Relaxed structures: BaRuAs

In BaRuAs, every Ba atom was replaced by Ca, Sr or Eu. Each began in the structure of BaRuAs, and the atoms and the lattice relaxed within its symmetry.

BaRuAs (P4/nmm), relaxed in rVV10 (our DFT code):
{"group": "P4/nmm", "origin": 2, "cell": {"a": 4.25, "c": 9.558}, "sites": [["As", "2c", 0.25, 0.25, 0.1348], ["Ba", "2c", 0.25, 0.25, 0.7024], ["Ru", "2a", 0.25, 0.75, 0]]}

BaRuAs (P4/nmm), relaxed in BEEF-vdW (VASP):
{"group": "P4/nmm", "origin": 2, "cell": {"a": 4.249, "c": 9.739}, "sites": [["As", "2c", 0.25, 0.25, 0.1301], ["Ba", "2c", 0.25, 0.25, 0.7119], ["Ru", "2a", 0.25, 0.75, 0]]}

BaRuAs (P4/nmm), relaxed in r2SCAN+D3(BJ) (our DFT code):
{"group": "P4/nmm", "origin": 2, "cell": {"a": 4.177, "c": 9.757}, "sites": [["As", "2c", 0.25, 0.25, 0.1279], ["Ba", "2c", 0.25, 0.25, 0.71], ["Ru", "2a", 0.25, 0.75, 0]]}

BaRuAs (P4/nmm), relaxed in HSE06+D3(BJ) (our DFT code):
{"group": "P4/nmm", "origin": 2, "cell": {"a": 4.135, "c": 9.296}, "sites": [["As", "2c", 0.25, 0.25, 0.1322], ["Ba", "2c", 0.25, 0.25, 0.7027], ["Ru", "2a", 0.25, 0.75, 0]]}

BaRuAs (P4/nmm), relaxed in optB88-vdW (CP2K):
{"group": "P4/nmm", "origin": 2, "cell": {"a": 4.239, "c": 9.58}, "sites": [["As", "2c", 0.25, 0.25, 0.1336], ["Ba", "2c", 0.25, 0.25, 0.7041], ["Ru", "2a", 0.25, 0.75, 0]]}

CaRuAs (P4/nmm), relaxed in BEEF-vdW (VASP):
{"group": "P4/nmm", "origin": 2, "cell": {"a": 4.233, "c": 6.889}, "sites": [["As", "2c", 0.25, 0.25, 0.198], ["Ca", "2c", 0.25, 0.25, 0.6784], ["Ru", "2a", 0.25, 0.75, 0]]}

CaRuAs (P4/nmm), relaxed in r2SCAN+D3(BJ) (our DFT code):
{"group": "P4/nmm", "origin": 2, "cell": {"a": 4.186, "c": 6.656}, "sites": [["As", "2c", 0.25, 0.25, 0.1998], ["Ca", "2c", 0.25, 0.25, 0.6741], ["Ru", "2a", 0.25, 0.75, 0]]}

CaRuAs (P4/nmm), relaxed in HSE06+D3(BJ) (our DFT code):
{"group": "P4/nmm", "origin": 2, "cell": {"a": 4.153, "c": 6.484}, "sites": [["As", "2c", 0.25, 0.25, 0.1994], ["Ca", "2c", 0.25, 0.25, 0.6709], ["Ru", "2a", 0.25, 0.75, 0]]}

SrRuAs (P4/nmm), relaxed in BEEF-vdW (VASP):
{"group": "P4/nmm", "origin": 2, "cell": {"a": 4.209, "c": 8.804}, "sites": [["As", "2c", 0.25, 0.25, 0.1481], ["Ru", "2a", 0.25, 0.75, 0], ["Sr", "2c", 0.25, 0.25, 0.7012]]}

SrRuAs (P4/nmm), relaxed in r2SCAN+D3(BJ) (our DFT code):
{"group": "P4/nmm", "origin": 2, "cell": {"a": 4.139, "c": 8.74}, "sites": [["As", "2c", 0.25, 0.25, 0.1468], ["Ru", "2a", 0.25, 0.75, 0], ["Sr", "2c", 0.25, 0.25, 0.6987]]}

SrRuAs (P4/nmm), relaxed in HSE06+D3(BJ) (our DFT code):
{"group": "P4/nmm", "origin": 2, "cell": {"a": 4.119, "c": 7.946}, "sites": [["As", "2c", 0.25, 0.25, 0.159], ["Ru", "2a", 0.25, 0.75, 0], ["Sr", "2c", 0.25, 0.25, 0.6844]]}

SrRuAs (P4/nmm), relaxed in optB88-vdW (CP2K):
{"group": "P4/nmm", "origin": 2, "cell": {"a": 4.203, "c": 8.575}, "sites": [["As", "2c", 0.25, 0.25, 0.1538], ["Ru", "2a", 0.25, 0.75, 0], ["Sr", "2c", 0.25, 0.25, 0.6939]]}

EuRuAs (P4/nmm), spin-polarized, relaxed in r2SCAN+D3(BJ) (our DFT code):
{"group": "P4/nmm", "origin": 2, "cell": {"a": 4.157, "c": 7.114}, "sites": [["As", "2c", 0.25, 0.25, 0.1857], ["Eu", "2c", 0.25, 0.25, 0.6626], ["Ru", "2a", 0.25, 0.75, 0]]}

EuRuAs (P4/nmm), spin-polarized, relaxed in HSE06+D3(BJ) (our DFT code):
{"group": "P4/nmm", "origin": 2, "cell": {"a": 4.128, "c": 7.002}, "sites": [["As", "2c", 0.25, 0.25, 0.1842], ["Eu", "2c", 0.25, 0.25, 0.6619], ["Ru", "2a", 0.25, 0.75, 0]]}

CaRuAs (P4/nmm), held on the lattice of BaRuAs, relaxed in rVV10 (our DFT code):
{"group": "P4/nmm", "origin": 2, "cell": {"a": 4.25, "c": 9.559}, "sites": [["As", "2c", 0.25, 0.25, 0.1412], ["Ca", "2c", 0.25, 0.25, 0.7547], ["Ru", "2a", 0.25, 0.75, 0]]}

CaRuAs (P4/nmm), held on the lattice of BaRuAs, relaxed in BEEF-vdW (VASP):
{"group": "P4/nmm", "origin": 2, "cell": {"a": 4.249, "c": 9.744}, "sites": [["As", "2c", 0.25, 0.25, 0.1363], ["Ca", "2c", 0.25, 0.25, 0.7613], ["Ru", "2a", 0.25, 0.75, 0]]}

CaRuAs (P4/nmm), held on the lattice of BaRuAs, relaxed in r2SCAN+D3(BJ) (our DFT code):
{"group": "P4/nmm", "origin": 2, "cell": {"a": 4.177, "c": 9.756}, "sites": [["As", "2c", 0.25, 0.25, 0.1335], ["Ca", "2c", 0.25, 0.25, 0.7593], ["Ru", "2a", 0.25, 0.75, 0]]}

CaRuAs (P4/nmm), held on the lattice of BaRuAs, relaxed in HSE06+D3(BJ) (our DFT code):
{"group": "P4/nmm", "origin": 2, "cell": {"a": 4.135, "c": 9.297}, "sites": [["As", "2c", 0.25, 0.25, 0.1375], ["Ca", "2c", 0.25, 0.25, 0.7428], ["Ru", "2a", 0.25, 0.75, 0]]}
